Relaxed surfaces of SrTe3O8 (P42/m)

Miller indices refer to the conventional cell with roughly a = 6.8 Å, c = 6.8 Å. A slab's termination, or an adsorbate's site, needn't be the most stable one. Unless it was free, the lattice is the bulk crystal's, which may come from another functional.

A (110) slab (48 O, 6 Sr and 18 Te atoms), relaxed in r2SCAN+rVV10:
72
Lattice="6.7591 0 0 0 9.6501 0 0 0 29.8752" pbc="T T F"
Sr 4.861 0.038 8.24
O 3.378 1.845 8.269
O 5.417 6.754 8.797
O 1.334 6.539 8.86
Te 3.324 6.24 8.955
O 6.704 1.831 9.053
Te 6.713 3.822 9.426
O 3.325 8.137 9.447
O 0.066 9.003 9.466
O 2.049 3.847 9.738
O 4.673 3.851 9.72
Te 3.35 2.42 10.018
Te 0.001 7.224 10.116
O 4.66 1.052 10.535
O 2.04 1.119 10.668
O 6.696 5.429 10.82
O 3.396 6.05 10.845
Te 0.07 1.055 10.856
O 6.748 3.056 11.23
O 5.417 7.709 11.449
O 1.329 7.624 11.476
Te 3.374 7.983 11.505
O 3.391 3.031 11.896
Sr 1.685 4.761 12.528
Sr 5.055 4.743 12.59
O 3.375 6.597 13.118
Te 3.38 1.682 13.544
O 1.308 1.958 13.591
O 5.445 1.993 13.589
O 0.001 6.597 13.864
Te 6.752 8.589 14.177
O 3.365 3.493 14.3
O 0.019 4.227 14.313
O 2.07 8.578 14.484
O 4.691 8.572 14.468
Te 0 2.413 14.938
Te 3.38 7.238 14.938
O 2.068 5.903 15.407
O 4.689 5.898 15.391
O 6.74 0.598 15.563
O 3.394 1.332 15.575
Te 0.007 5.886 15.698
O -0.001 7.879 16.011
O 1.314 2.832 16.286
O 5.451 2.867 16.284
Te 3.379 3.143 16.331
O 3.385 7.878 16.757
Sr 1.704 0.082 17.286
Sr 5.074 0.064 17.347
O 3.368 1.794 17.979
Te 3.386 6.493 18.37
O 1.342 6.766 18.426
O 5.43 6.851 18.399
O 0.011 1.769 18.645
Te 6.689 3.77 19.019
O 3.363 8.425 19.031
O 0.063 9.046 19.055
O 4.719 3.706 19.207
O 2.099 3.773 19.34
Te 6.758 7.251 19.759
Te 3.409 2.405 19.858
O 4.71 0.978 20.138
O 2.086 0.974 20.155
Te 0.046 1.003 20.449
O 6.693 5.472 20.409
O 3.434 6.338 20.428
O 0.055 2.994 20.822
Te 3.435 8.235 20.92
O 5.425 7.936 21.015
O 1.342 7.721 21.079
O 3.381 2.98 21.606
Sr 1.898 4.787 21.635

A (110) slab (48 O, 6 Sr and 18 Te atoms), relaxed in r2SCAN+rVV10 with the first 28 atoms held:
72
Lattice="6.7591 0 0 0 9.6501 0 0 0 29.4272" pbc="T T F"
O 3.38 1.757 12.077
Te 3.38 6.48 12.525
O 1.315 6.773 12.543
O 5.444 6.773 12.543
O 0 1.777 12.805
Te 0 3.771 13.126
O 3.38 8.315 13.247
O 0 9.044 13.227
O 2.065 3.752 13.419
O 4.694 3.752 13.419
Te 3.38 2.413 13.883
Te 0 7.238 13.883
O 2.065 1.073 14.348
O 4.694 1.073 14.348
O 0 5.431 14.539
O 3.38 6.16 14.519
Te 0 1.054 14.64
O 0 3.049 14.961
O 1.315 7.702 15.223
O 5.444 7.702 15.223
Te 3.38 7.995 15.241
O 3.38 3.068 15.689
Sr 1.69 4.825 16.296
Sr 5.069 4.825 16.296
O 3.38 6.582 16.902
Te 3.38 1.655 17.35
O 1.315 1.948 17.368
O 5.444 1.948 17.368
Te 3.38 1.539 7.782
O 1.34 1.706 7.767
O 5.419 1.706 7.767
O 0 6.616 7.836
O 0 4.115 8.292
Te 0 8.549 8.297
O 3.38 3.355 8.379
O 2.11 8.433 8.362
O 4.649 8.433 8.362
Te 0 2.347 8.996
Te 3.38 7.207 9.091
O 2.097 5.844 9.424
O 4.662 5.844 9.424
Te 0 5.707 9.517
O 0 0.558 9.749
O 3.38 1.188 9.698
O 0 7.811 10.064
O 1.332 2.809 10.368
O 5.427 2.809 10.368
Te 3.38 3.144 10.356
O 3.38 7.928 10.823
Sr 1.674 0.027 11.499
Sr 5.085 0.027 11.499
O 0 6.512 17.614
Te 0 8.492 17.863
O 0 4.177 18.124
O 3.38 3.4 18.156
O 2.039 8.507 18.264
O 4.72 8.507 18.264
Te 0 2.348 18.701
Te 3.38 7.161 18.775
O 2.04 5.822 19.146
O 4.719 5.822 19.146
O 0 0.49 19.21
O 3.38 1.174 19.273
Te 0 5.792 19.454
O 0 7.792 19.79
O 1.297 2.607 20.111
O 5.462 2.607 20.111
Te 3.38 2.921 20.286
O 3.38 7.869 20.53
Sr 1.77 9.629 20.704
Sr 4.989 9.629 20.704
O 3.38 1.587 21.694

A (100) slab (32 O, 4 Sr and 12 Te atoms), relaxed in r2SCAN+rVV10 with the first 18 atoms held:
48
Lattice="6.7591 0 0 0 6.8237 0 0 0 28.5183" pbc="T T F"
O 2.065 5.548 12.164
O 4.694 5.548 12.164
Te 0 5.328 12.358
Te 3.38 0 12.783
Te 0 1.496 13.208
O 2.065 1.276 13.402
O 4.694 1.276 13.402
O 0 6.511 13.995
O 3.38 6.01 14.524
Te 3.38 3.837 14.699
O 1.315 4.031 14.919
O 5.444 4.031 14.919
O 0 1.671 15.381
O 3.38 2.2 15.882
Sr 1.69 0 16.195
Sr 5.069 0 16.195
Te 0 3.412 16.195
O 3.38 4.624 16.507
O 3.38 6.066 7.704
Te 3.38 4.199 7.972
O 1.327 4.202 8.146
O 5.432 4.202 8.146
O 0 1.676 8.583
O 3.38 2.308 9.048
Te 0 3.382 9.348
Sr 1.689 0.078 9.393
Sr 5.07 0.078 9.393
O 3.38 4.728 9.838
O 0 5.157 10.219
O 1.322 2.839 10.681
O 5.437 2.839 10.681
Te 3.38 3.016 10.867
O 3.38 0.815 11.05
O 0 0.329 11.59
O 0 5.159 17.045
O 1.308 2.806 17.488
O 5.451 2.806 17.488
Te 3.38 3.001 17.69
O 3.38 0.759 17.877
O 0 0.337 18.342
O 2.029 5.491 19.045
O 4.73 5.491 19.045
Te 0 5.284 19.159
Te 3.38 0.014 19.615
Te 0 1.408 19.954
O 2.001 1.33 20.156
O 4.758 1.33 20.156
O 0 6.496 20.78

A (211) slab (64 O, 8 Sr and 24 Te atoms), relaxed in r2SCAN+rVV10:
96
Lattice="9.6046 0 0 0.0914 11.7814 0 0 0 27.4107" pbc="T T F"
O 8.084 1.03 7.89
O 1.263 1.335 8.107
Te 8.674 5.266 8.233
O 8.405 7.486 8.162
O 3.107 3.495 8.445
O 5.87 2.844 8.522
Te 0.022 0.15 8.736
Sr 3.808 1.086 8.799
O 8.52 3.422 9.223
O 7.125 5.677 9.283
Te 7.246 1.967 9.433
Te 4.383 4.453 9.417
O 6.085 0.431 9.548
O 0.368 5.438 9.482
O 5.323 7.545 9.55
Te 7.17 7.699 9.56
O 7.318 9.542 9.794
O 4.58 10.292 9.779
Sr 1.393 3.039 10.18
O 8.828 1.009 10.275
O 1.974 0.402 10.383
O 2.926 5.332 10.517
O 4.132 2.953 10.677
Te 3.777 8.661 10.669
Te 5.936 10.878 11.068
O 6.909 2.481 11.232
O 7.845 7.242 11.247
O 5.7 4.872 11.346
Sr 8.377 4.702 11.586
O 1.269 7.125 11.618
O 4.348 0.232 11.776
O 2.591 9.806 11.796
O 5.208 9.111 11.897
Te 2.501 11.762 12.169
Te 5.191 3.344 12.333
O 1.181 4.44 12.326
Te 2.501 5.828 12.337
O 3.836 7.208 12.305
Te 9.485 8.439 12.331
O 9.399 2.483 12.645
O 2.378 1.841 12.687
O 0.661 11.411 12.673
O 3.762 4.589 13.147
Sr 6.203 6.763 13.163
O 7.817 9.277 13.249
O 8.931 6.869 13.415
Te 8.644 0.786 13.452
O 6.82 4.348 13.484
O 3.058 11.235 13.927
Te 1.143 3.016 13.959
O 0.948 8.714 13.996
O 2.062 6.307 14.162
Sr 3.676 8.82 14.247
O 6.116 10.994 14.264
O 7.409 1.961 14.723
O 9.217 4.172 14.738
O 0.389 1.318 14.765
Te 4.596 0.458 15.078
Te 0.394 7.144 15.079
O 6.043 8.375 15.106
Te 7.378 9.755 15.073
O 8.698 11.143 15.084
Te 7.378 3.821 15.242
O 4.671 6.472 15.514
O 5.44 3.569 15.635
O 7.288 5.778 15.614
O 8.61 8.458 15.793
Sr 1.501 10.881 15.824
O 4.179 10.711 16.064
O 2.878 1.321 16.179
O 2.034 8.342 16.164
Te 3.943 4.705 16.343
O 5.655 0.849 16.734
Te 6.101 6.922 16.742
O 6.953 10.252 16.894
O 7.813 3.4 17.027
O 0.96 2.793 17.136
Sr 8.395 0.762 17.23
O 5.298 5.291 17.631
O 2.56 6.041 17.616
O 3.702 3.371 17.863
Te 2.708 7.884 17.851
O 4.556 8.038 17.86
O 9.51 10.145 17.929
Te 2.541 1.835 17.978
Te 5.496 11.13 17.994
O 2.754 9.907 18.127
O 1.267 0.38 18.188
Sr 5.98 2.716 18.611
Te 0.161 3.651 18.675
O 3.917 0.958 18.889
O 6.681 0.307 18.965
O 1.473 8.097 19.248
Te 1.204 10.317 19.178
O 8.524 2.467 19.304
O 1.704 2.772 19.52

A (120) slab (64 O, 8 Sr and 24 Te atoms), relaxed in r2SCAN+rVV10 with the first 35 atoms held:
96
Lattice="6.7591 0 0 0 15.2582 0 0 0 28.7505" pbc="T T F"
O 3.38 12.226 11.965
Te 0 9.155 12.297
O 3.38 6.084 12.63
O 2.065 3.713 12.699
O 4.694 3.713 12.699
Te 0 3.43 12.774
O 0 5.399 12.879
O 3.38 10.099 13.119
O 1.315 8.031 13.161
O 5.444 8.031 13.161
Te 3.38 8.106 13.445
Te 3.38 4.577 13.823
O 0 10.348 13.803
Sr 1.69 12.207 13.823
Sr 5.069 12.207 13.823
O 0 14.065 13.843
Te 3.38 1.049 14.201
O 1.315 1.124 14.485
O 5.444 1.124 14.485
O 3.38 14.314 14.527
O 0 3.756 14.767
O 2.065 5.442 14.947
O 4.694 5.442 14.947
Te 0 5.725 14.872
O 3.38 3.071 15.016
Te 0 0 15.349
O 3.38 12.187 15.681
Te 0 9.533 15.826
O 2.065 9.817 15.75
O 4.694 9.817 15.75
O 0 11.502 15.93
O 3.38 0.944 16.17
O 1.315 14.134 16.213
O 5.444 14.134 16.213
Te 3.38 14.209 16.497
O 0 2.046 7.73
O 0 13.667 7.735
Sr 1.611 0.295 8.17
Sr 5.148 0.295 8.17
Te 3.38 4.599 8.238
O 3.38 2.261 8.444
O 1.312 4.496 8.539
O 5.447 4.496 8.539
O 3.38 6.352 8.907
Te 0 3.238 9.192
Te 0 12.807 9.463
O 2.071 13.107 9.592
O 4.688 13.107 9.592
O 3.38 0.128 9.743
O 0 14.781 9.904
O 1.32 2.084 10.092
O 5.439 2.084 10.092
O 3.38 4.186 10.17
Te 3.38 2.233 10.393
O 0 4.292 10.834
Sr 1.688 6.227 10.78
Sr 5.071 6.227 10.78
O 0 7.978 10.825
Te 3.38 13.806 10.83
Te 3.38 10.248 11.176
O 3.38 8.227 11.464
O 1.342 10.335 11.525
O 5.417 10.335 11.525
O 0 12.989 11.644
Te 0 14.893 11.875
O 2.077 14.622 12.001
O 4.682 14.622 12.001
Sr 1.704 3.065 16.754
Sr 5.055 3.065 16.754
O 0 1.192 16.913
Te 3.38 10.696 16.902
O 0 4.829 17.034
Te 3.38 7.387 17.482
O 3.38 5.148 17.671
O 1.29 7.242 17.67
O 5.469 7.242 17.67
O 0 9.859 17.833
O 2.04 11.648 17.915
O 4.719 11.648 17.915
Te 0 11.752 17.86
O 3.38 9.229 18.15
Te 0 6.072 18.418
O 3.38 2.911 18.644
Te 0 0.311 18.83
O 2.044 0.471 18.913
O 4.715 0.471 18.913
O 0 2.355 19.005
O 3.38 7.04 19.393
O 1.276 5.164 19.527
O 5.483 5.164 19.527
Te 3.38 5.115 19.566
Te 3.38 1.526 19.876
O 0 0.609 20.85
Te 0 2.511 20.931
O 2.036 2.359 21.019
O 4.723 2.359 21.019
